Relaxed crystal structures

CaLaNi10H (Cmmm), relaxed in r2SCAN:
{"group": "Cmmm", "cell": {"a": 4.945, "b": 8.678, "c": 7.781}, "sites": [["Ca", "2a", 0, 0, 0], ["La", "2d", 0, 0, 0.5], ["Ni", "4i", 0, 0.3451, 0], ["Ni", "4j", 0, 0.3106, 0.5], ["Ni", "4l", 0, 0.5, 0.2561], ["Ni", "8m", 0.25, 0.25, 0.2398], ["H", "2c", 0.5, 0, 0.5]]}

CaNi12 (I4/mmm), relaxed in r2SCAN:
{"group": "I4/mmm", "cell": {"a": 8.167, "c": 4.633}, "sites": [["Ca", "2a", 0, 0, 0], ["Ni", "8f", 0.25, 0.25, 0.25], ["Ni", "8i", 0.3564, 0, 0], ["Ni", "8j", 0.2725, 0.5, 0]]}

Ni4H (Pm-3m), relaxed in r2SCAN:
{"group": "Pm-3m", "cell": {"a": 3.538}, "sites": [["Ni", "1a", 0, 0, 0], ["Ni", "3c", 0, 0.5, 0.5], ["H", "1b", 0.5, 0.5, 0.5]]}

Ni6H (R-3), relaxed in r2SCAN:
{"group": "R-3", "cell": {"a": 4.275, "c": 12.384}, "sites": [["H", "3a", 0, 0, 0], ["Ni", "18f", 0.3382, -0.0004, 0.0846]]}
